Relaxed point defects in K3BiAs6Se12 (P-3)

Each is one defect in a periodic cell, named by the atoms that it adds and removes. Nearby atoms may have rearranged, and its site needn't be the most stable one. Unless it was free, the lattice is the bulk crystal's, which may come from another functional.

Ge in place of one As atom (As17Bi3GeK9Se36, charge -1), relaxed in r2SCAN+rVV10:
66
Lattice="9.7543 0 -7.6235 -4.8772 8.4475 -7.6235 4.8772 8.4475 7.6235" pbc="T T T"
Bi 4.834 8.513 -11.413
Se 3.206 10.236 -9.856
Se 4.132 6.118 -9.764
Se 7.285 9.007 -9.784
Se 7.599 5.313 -9.093
Se 0.778 7.637 -9.095
Se 6.259 12.353 -9.087
K 4.838 8.505 -7.643
K 9.756 16.858 -7.607
K 4.87 14.043 -6.384
K 0 5.627 -6.308
Se 7.022 3.133 -6.165
K 9.751 5.61 -6.224
Se -0.778 9.249 -6.167
Se 8.949 9.259 -6.179
Se 3.542 4.532 -6.127
Se 2.162 11.58 -6.128
Se 8.445 12.998 -6.117
Se 10.503 2.33 -5.538
Se -3.162 6.627 -5.454
Se 6.545 6.658 -5.499
Se 2.479 7.9 -5.461
Se 5.626 10.797 -5.466
Se 7.333 16.357 -5.458
As 6.081 1.341 -4.791
As 2.975 2.526 -4.8
As 5.601 4.614 -4.812
As 1.2 9.763 -4.801
As 10.948 9.753 -4.828
As -1.901 10.961 -4.829
As 7.877 10.976 -4.812
As 0.7 13.043 -4.794
As 10.488 13.055 -4.778
Bi 4.906 8.448 -3.795
Ge 9.046 3.919 -2.92
As -0.715 3.841 -2.815
As 1.884 5.933 -2.817
As 11.643 5.863 -2.774
As -1.206 7.125 -2.814
As 8.518 7.08 -2.766
As 4.173 12.28 -2.818
As 6.769 14.38 -2.82
As 3.669 15.558 -2.811
Se 4.139 6.083 -2.15
Se 7.295 9.037 -2.176
Se 2.398 0.534 -2.147
Se 3.204 10.243 -2.14
Se 12.945 10.25 -2.141
Se -0.72 14.58 -2.143
Se 1.336 3.923 -1.492
Se 0.794 7.639 -1.459
Se 10.544 7.621 -1.456
Se 6.224 12.371 -1.492
Se 2.721 13.732 -1.478
Se 7.545 5.347 -1.414
K 4.947 2.819 -1.342
K -0.054 11.318 -1.316
K 9.749 11.262 -1.314
K 4.937 8.418 -0.007
Se 3.553 4.516 1.468
Se 8.939 9.256 1.485
Se 2.149 11.575 1.478
Se 2.482 7.905 2.113
Se 5.609 10.807 2.144
Se 6.553 6.635 2.191
Bi 4.852 8.433 3.82

Ge in place of one As atom (As17Bi3GeK9Se36, charge +1), relaxed in r2SCAN+rVV10:
66
Lattice="9.7543 0 -7.6235 -4.8772 8.4475 -7.6235 4.8772 8.4475 7.6235" pbc="T T T"
Bi 4.823 8.23 -11.384
Ge 4.586 11.824 -10.291
Se 4.129 6.048 -9.802
Se 7.215 8.926 -9.748
Se 3.231 10.041 -9.699
Se 7.587 5.301 -9.184
Se 0.778 7.633 -9.094
Se 6.471 12.388 -8.988
K 4.818 8.309 -7.553
K 9.713 5.802 -6.538
K -0.028 5.583 -6.381
K 4.822 14.053 -6.428
Se 7.044 3.12 -6.159
Se 3.581 4.575 -6.214
Se 8.954 9.281 -6.226
Se 2.046 11.569 -6.087
Se 8.417 12.972 -6.102
Se -1.137 9.458 -5.952
Se -3.205 6.61 -5.52
Se 6.586 6.646 -5.523
Se 2.264 7.93 -5.452
Se 5.591 10.778 -5.534
Se 7.332 16.319 -5.523
Se 10.313 2.855 -4.966
As 2.993 2.592 -4.865
As 6.078 1.305 -4.826
As 5.61 4.612 -4.835
As 10.92 9.773 -4.832
As 7.828 10.946 -4.839
As 10.494 13.006 -4.837
As 1.061 9.81 -4.724
As 0.742 13.131 -4.717
As -1.924 11.232 -4.494
Bi 4.855 8.433 -3.865
As 8.707 7.16 -3.177
As -0.688 3.843 -2.865
As 1.911 5.908 -2.853
As -1.223 7.124 -2.884
As 4.187 12.275 -2.888
As 3.678 15.562 -2.852
As 11.767 6.003 -2.803
As 6.727 14.374 -2.846
Se 7.809 5.058 -2.289
Se 2.427 0.55 -2.17
Se 4.149 6.122 -2.163
Se 7.239 8.757 -2.222
Se 3.222 10.24 -2.202
Se 12.968 10.254 -2.198
Se -0.677 14.73 -1.995
Se 0.803 7.662 -1.57
Se 6.239 12.348 -1.552
Se 1.326 3.917 -1.484
Se 10.49 7.619 -1.528
Se 2.732 13.728 -1.542
K 9.731 11.173 -1.359
K 0.028 11.304 -1.291
K 4.855 2.848 -1.249
K 4.812 8.433 0.018
K 0.097 0.386 0.152
Se 2.17 11.543 1.443
Se 8.959 9.28 1.464
Se 3.508 4.669 1.676
Se 6.602 6.667 2.135
Se 5.631 10.818 2.094
Se 2.435 7.867 2.233
Bi 4.919 8.495 3.83

Ge in place of one As atom (As17Bi3GeK9Se36, atomic moments summing to 0.6 μB), relaxed in r2SCAN+rVV10:
66
Lattice="9.7543 0 -7.6235 -4.8772 8.4475 -7.6235 4.8772 8.4475 7.6235" pbc="T T T"
Bi 4.827 8.381 -11.404
Se 4.132 6.083 -9.795
Se 7.25 8.965 -9.774
Se 3.203 10.128 -9.749
Se 7.597 5.305 -9.152
Se 0.772 7.627 -9.099
Se 6.347 12.376 -9.04
K 9.793 0.171 -7.558
K 4.847 8.386 -7.607
K -0.009 5.599 -6.358
K 9.749 5.702 -6.408
K 4.805 14.056 -6.412
Se 3.573 4.547 -6.165
Se 8.958 9.271 -6.213
Se 8.422 12.988 -6.156
Se 7.058 3.139 -6.111
Se -0.902 9.312 -6.06
Se 2.118 11.585 -6.085
Se -3.192 6.636 -5.497
Se 6.579 6.651 -5.499
Se 2.403 7.908 -5.463
Se 5.609 10.792 -5.525
Se 7.328 16.339 -5.492
Se 10.425 2.528 -5.291
As 7.855 10.975 -4.85
As 6.074 1.318 -4.802
As 2.988 2.559 -4.83
As 5.605 4.626 -4.794
As 1.159 9.774 -4.752
As 10.937 9.773 -4.844
As 10.477 13.042 -4.836
As -1.916 11.053 -4.695
As 0.714 13.087 -4.743
Bi 4.887 8.453 -3.837
As -0.699 3.846 -2.861
As 1.896 5.928 -2.865
As -1.223 7.125 -2.869
As 8.604 7.135 -2.948
As 4.181 12.279 -2.861
Ge 9.206 3.644 -2.774
As 11.688 5.934 -2.769
As 6.75 14.378 -2.84
As 3.673 15.564 -2.846
Se 2.41 0.541 -2.168
Se 4.139 6.1 -2.179
Se 7.279 8.953 -2.213
Se 3.214 10.244 -2.176
Se 12.956 10.261 -2.181
Se -0.71 14.663 -2.071
Se 7.602 5.262 -1.777
Se 1.333 3.927 -1.514
Se 10.519 7.638 -1.474
Se 0.797 7.655 -1.541
Se 6.23 12.363 -1.528
Se 2.724 13.735 -1.524
K 4.878 2.816 -1.263
K 9.776 11.242 -1.326
K -0.011 11.316 -1.33
K 4.884 8.42 -0.014
Se 2.156 11.575 1.443
Se 8.961 9.278 1.464
Se 3.537 4.574 1.57
Se 5.63 10.812 2.101
Se 6.571 6.649 2.158
Se 2.461 7.897 2.152
Bi 4.874 8.469 3.809
